Relaxed structures from a DFT study of CH3CH(CH2)CH3 adsorbed on Al/Co-terminated CoAl(110)

They can include metastable forms and reference structures, such as a clean host or a free molecule. Learned potentials proposed many of the starting structures, and made any amorphous part.

A slab (Al32C4Co32H9), relaxed in rev-vdW-DF2 with the first 32 atoms held:
77
Lattice="9.8332 0 0 -3.2777 9.2708 0 0 0 25" pbc="T T F"
Al 0 0 6
Co 2.458 0 6
Al 4.917 0 6
Co 7.375 0 6
Co -0.819 2.318 6
Al 1.639 2.318 6
Co 4.097 2.318 6
Al 6.555 2.318 6
Al -1.639 4.635 6
Co 0.819 4.635 6
Al 3.278 4.635 6
Co 5.736 4.635 6
Co -2.458 6.953 6
Al 0 6.953 6
Co 2.458 6.953 6
Al 4.917 6.953 6
Co 0.819 1.159 8.007
Al 3.278 1.159 8.007
Co 5.736 1.159 8.007
Al 8.194 1.159 8.007
Al 0 3.477 8.007
Co 2.458 3.477 8.007
Al 4.917 3.477 8.007
Co 7.375 3.477 8.007
Co -0.819 5.794 8.007
Al 1.639 5.794 8.007
Co 4.097 5.794 8.007
Al 6.555 5.794 8.007
Al -1.639 8.112 8.007
Co 0.819 8.112 8.007
Al 3.278 8.112 8.007
Co 5.736 8.112 8.007
Co 2.451 0.002 9.995
Al 4.907 0.007 10.014
Co -0.815 2.31 9.996
Al 1.639 2.317 10.015
Co 4.093 2.324 9.995
Al 6.556 2.316 10.001
Al -1.626 4.626 10.016
Co 0.828 4.633 9.996
Co 5.727 4.635 9.999
Co -2.461 6.962 10
Al 0.002 6.953 10.001
Co 2.469 6.956 10.003
Al 4.92 6.95 10.023
Co 4.098 9.26 10.003
Al 3.284 4.644 10.051
Al 6.55 9.262 10.051
Co 5.757 1.178 11.921
Co 7.375 3.431 11.934
Co -0.776 5.809 11.934
Co 0.809 8.086 11.921
Co 0.84 1.175 11.955
Co 2.45 3.452 11.955
Al 6.654 5.724 12.039
Co 4.175 5.851 12.045
Co 5.709 8.02 12.045
Al 3.303 1.141 12.133
Al 8.214 1.137 12.113
Al -0.01 3.484 12.141
Al 4.911 3.478 12.131
Al 1.666 5.783 12.112
Al -1.641 8.117 12.131
Al 3.236 8.142 12.104
C 4.526 7.229 13.679
H 4.574 6.114 13.892
H 5.593 7.555 13.895
H 2.78 8.467 14.296
C 3.608 7.875 14.764
H 8.143 0.375 15.004
H 2.347 6.104 14.982
C 2.932 6.796 15.609
C 4.401 8.86 15.621
H 3.686 6.202 16.151
H 5.206 8.338 16.163
H 2.249 7.247 16.343
H 7.024 0.079 16.358

A slab (Al32C4Co32H9), relaxed in rev-vdW-DF2 with the first 32 atoms held:
77
Lattice="9.8332 0 0 -3.2777 9.2708 0 0 0 25" pbc="T T F"
Al 0 0 6
Co 2.458 0 6
Al 4.917 0 6
Co 7.375 0 6
Co -0.819 2.318 6
Al 1.639 2.318 6
Co 4.097 2.318 6
Al 6.555 2.318 6
Al -1.639 4.635 6
Co 0.819 4.635 6
Al 3.278 4.635 6
Co 5.736 4.635 6
Co -2.458 6.953 6
Al 0 6.953 6
Co 2.458 6.953 6
Al 4.917 6.953 6
Co 0.819 1.159 8.007
Al 3.278 1.159 8.007
Co 5.736 1.159 8.007
Al 8.194 1.159 8.007
Al 0 3.477 8.007
Co 2.458 3.477 8.007
Al 4.917 3.477 8.007
Co 7.375 3.477 8.007
Co -0.819 5.794 8.007
Al 1.639 5.794 8.007
Co 4.097 5.794 8.007
Al 6.555 5.794 8.007
Al -1.639 8.112 8.007
Co 0.819 8.112 8.007
Al 3.278 8.112 8.007
Co 5.736 8.112 8.007
Al 0 0.001 10.011
Co 2.452 0.008 9.988
Co -0.809 2.317 9.992
Co 4.085 2.326 10.005
Al 6.57 2.31 10.011
Al -1.64 4.637 10
Co 0.844 4.622 10.021
Al 3.28 4.631 10.035
Co 5.727 4.646 9.998
Co 2.464 6.939 10.009
Al 4.912 6.946 10.049
Al -0.015 6.962 10.013
Co 7.366 6.957 9.994
Al 1.642 9.265 9.995
Co 4.103 9.264 9.994
Al 1.646 2.324 10.054
Co 5.729 1.128 11.924
Co 7.4 3.494 11.931
Co -0.851 5.776 11.926
Co 0.836 8.136 11.926
Co 0.798 1.138 11.95
Al 5.009 3.419 12.026
Co 5.755 8.141 11.951
Al 3.285 1.127 12.058
Al 8.176 1.172 12.148
Al -0.025 3.473 12.093
Co 4.081 5.698 12.058
Al 6.554 5.802 12.126
Al 1.548 5.859 12.054
Al -1.62 8.1 12.143
Al 3.289 8.112 12.105
Co 2.489 3.545 12.19
H 2.537 2.782 13.688
C 2.843 5.037 13.685
H 3.866 5.535 13.861
H 2.108 5.75 14.125
C 2.725 3.72 14.432
H 4.899 3.394 14.591
H 0.59 4.024 14.82
C 3.982 3.31 15.198
C 1.491 3.664 15.338
H 3.913 2.268 15.546
H 1.302 2.636 15.68
H 4.099 3.966 16.075
H 1.657 4.301 16.222

A slab (Al32C4Co32H9), relaxed in rev-vdW-DF2 with the first 32 atoms held:
77
Lattice="9.8332 0 0 -3.2777 9.2708 0 0 0 25" pbc="T T F"
Al 0 0 6
Co 2.458 0 6
Al 4.917 0 6
Co 7.375 0 6
Co -0.819 2.318 6
Al 1.639 2.318 6
Co 4.097 2.318 6
Al 6.555 2.318 6
Al -1.639 4.635 6
Co 0.819 4.635 6
Al 3.278 4.635 6
Co 5.736 4.635 6
Co -2.458 6.953 6
Al 0 6.953 6
Co 2.458 6.953 6
Al 4.917 6.953 6
Co 0.819 1.159 8.007
Al 3.278 1.159 8.007
Co 5.736 1.159 8.007
Al 8.194 1.159 8.007
Al 0 3.477 8.007
Co 2.458 3.477 8.007
Al 4.917 3.477 8.007
Co 7.375 3.477 8.007
Co -0.819 5.794 8.007
Al 1.639 5.794 8.007
Co 4.097 5.794 8.007
Al 6.555 5.794 8.007
Al -1.639 8.112 8.007
Co 0.819 8.112 8.007
Al 3.278 8.112 8.007
Co 5.736 8.112 8.007
Al 4.914 0 10.001
Al 9.83 0.003 10.023
Co -0.81 2.318 10
Co 4.088 2.32 9.996
Al 6.543 2.327 10.016
Al -1.64 4.638 10.001
Co 0.824 4.629 9.995
Al 3.277 4.636 10.015
Co 5.731 4.643 9.996
Al 0.01 6.946 10.014
Co -2.459 6.964 10.003
Co 2.466 6.951 9.995
Co -0.83 9.268 10.003
Co 4.1 9.262 10
Al 1.632 2.309 10.052
Al 4.922 6.962 10.052
Co 5.693 1.144 11.934
Co 7.375 3.522 11.934
Co -0.841 5.775 11.921
Co 0.831 8.139 11.921
Co 0.742 1.102 12.046
Al 8.095 1.229 12.04
Co 2.467 3.501 11.955
Co 4.077 5.778 11.955
Co 5.763 8.204 12.046
Al 3.251 1.17 12.113
Al 0.005 3.475 12.131
Al 4.927 3.469 12.141
Al 1.613 5.812 12.133
Al 6.535 5.816 12.113
Al -1.596 8.082 12.104
Al 3.28 8.107 12.131
C -2.884 8.993 13.68
H 0.344 0.836 13.898
H 5.882 8.663 13.893
H -1.14 7.749 14.293
C -1.967 8.342 14.764
H 2.575 0.839 14.987
H 6.604 6.573 14.999
C 1.989 0.146 15.612
C 7.072 7.356 15.619
H 1.236 0.738 16.157
H 6.269 7.879 16.163
H -0.607 8.961 16.345
H -2.108 6.862 16.353

A slab (Al32C4Co32H9), relaxed in rev-vdW-DF2 with the first 32 atoms held:
77
Lattice="9.8332 0 0 -3.2777 9.2708 0 0 0 25" pbc="T T F"
Al 0 0 6
Co 2.458 0 6
Al 4.917 0 6
Co 7.375 0 6
Co -0.819 2.318 6
Al 1.639 2.318 6
Co 4.097 2.318 6
Al 6.555 2.318 6
Al -1.639 4.635 6
Co 0.819 4.635 6
Al 3.278 4.635 6
Co 5.736 4.635 6
Co -2.458 6.953 6
Al 0 6.953 6
Co 2.458 6.953 6
Al 4.917 6.953 6
Co 0.819 1.159 8.007
Al 3.278 1.159 8.007
Co 5.736 1.159 8.007
Al 8.194 1.159 8.007
Al 0 3.477 8.007
Co 2.458 3.477 8.007
Al 4.917 3.477 8.007
Co 7.375 3.477 8.007
Co -0.819 5.794 8.007
Al 1.639 5.794 8.007
Co 4.097 5.794 8.007
Al 6.555 5.794 8.007
Al -1.639 8.112 8.007
Co 0.819 8.112 8.007
Al 3.278 8.112 8.007
Co 5.736 8.112 8.007
Co 2.449 0.002 9.996
Al 4.904 0.009 10.016
Co 7.384 0.001 10
Co -0.815 2.311 9.995
Al 1.638 2.318 10.015
Co 4.092 2.325 9.996
Al 6.554 2.32 10.001
Al -1.629 4.628 10.014
Co 0.827 4.634 9.995
Co 5.735 4.646 10.003
Co 2.461 6.944 10
Al -0.002 6.954 10.001
Al 4.913 6.956 10.023
Co 7.365 6.951 10.002
Al 3.283 4.644 10.052
Al 6.549 9.262 10.051
Co 5.736 1.205 11.934
Co 7.354 3.457 11.921
Co -0.808 5.821 11.92
Co 0.776 8.097 11.934
Co 0.828 1.184 11.955
Co 2.438 3.46 11.955
Co 4.125 5.886 12.046
Co 5.659 8.055 12.045
Al 3.179 8.182 12.04
Al 3.288 1.151 12.141
Al 8.2 1.157 12.131
Al -0.025 3.495 12.133
Al 4.897 3.498 12.113
Al 1.642 5.79 12.131
Al 6.599 5.765 12.103
Al -1.666 8.124 12.112
C 5.312 6.675 13.68
H 4.245 6.34 13.89
H 5.258 7.787 13.903
H 7.051 5.423 14.289
C 6.231 6.022 14.761
H 4.96 4.263 15.007
H -2.324 7.782 14.973
C 5.436 5.043 15.624
C 6.921 7.095 15.602
H 6.175 7.696 16.149
H 4.64 5.572 16.173
H -2.23 6.638 16.333
H 6.091 4.545 16.353

A slab (Al32C4Co32H9), relaxed in rev-vdW-DF2 with the first 32 atoms held:
77
Lattice="9.8332 0 0 -3.2777 9.2708 0 0 0 25" pbc="T T F"
Al 0 0 6
Co 2.458 0 6
Al 4.917 0 6
Co 7.375 0 6
Co -0.819 2.318 6
Al 1.639 2.318 6
Co 4.097 2.318 6
Al 6.555 2.318 6
Al -1.639 4.635 6
Co 0.819 4.635 6
Al 3.278 4.635 6
Co 5.736 4.635 6
Co -2.458 6.953 6
Al 0 6.953 6
Co 2.458 6.953 6
Al 4.917 6.953 6
Co 0.819 1.159 8.007
Al 3.278 1.159 8.007
Co 5.736 1.159 8.007
Al 8.194 1.159 8.007
Al 0 3.477 8.007
Co 2.458 3.477 8.007
Al 4.917 3.477 8.007
Co 7.375 3.477 8.007
Co -0.819 5.794 8.007
Al 1.639 5.794 8.007
Co 4.097 5.794 8.007
Al 6.555 5.794 8.007
Al -1.639 8.112 8.007
Co 0.819 8.112 8.007
Al 3.278 8.112 8.007
Co 5.736 8.112 8.007
Co 2.451 0.002 9.995
Al 4.907 0.007 10.014
Co -0.815 2.31 9.996
Al 1.64 2.317 10.015
Co 4.093 2.324 9.995
Al 6.556 2.316 10.001
Al -1.626 4.627 10.016
Co 0.828 4.634 9.996
Co 5.727 4.635 10
Co -2.461 6.962 10
Al 0.002 6.953 10
Co 2.468 6.956 10.002
Al 4.92 6.95 10.023
Co 4.098 9.26 10.003
Al 3.284 4.644 10.052
Al 6.55 9.262 10.051
Co 5.757 1.178 11.921
Co 7.375 3.431 11.934
Co -0.776 5.809 11.934
Co 0.808 8.085 11.92
Co 0.84 1.176 11.955
Co 2.45 3.452 11.955
Al 6.654 5.725 12.04
Co 4.174 5.852 12.046
Co 5.709 8.02 12.045
Al 3.303 1.141 12.133
Al 8.214 1.138 12.112
Al -0.01 3.484 12.141
Al 4.911 3.478 12.132
Al 1.666 5.783 12.113
Al -1.642 8.117 12.131
Al 3.234 8.142 12.103
C 4.523 7.234 13.68
H 4.576 6.123 13.906
H 5.592 7.568 13.886
H 2.794 8.499 14.291
C 3.61 7.893 14.762
H 8.172 0.372 15.01
H 2.321 6.141 14.975
C 2.914 6.824 15.604
C 4.414 8.865 15.624
H 3.656 6.22 16.15
H 5.208 8.329 16.17
H 2.235 7.286 16.335
H 7.042 0.094 16.357
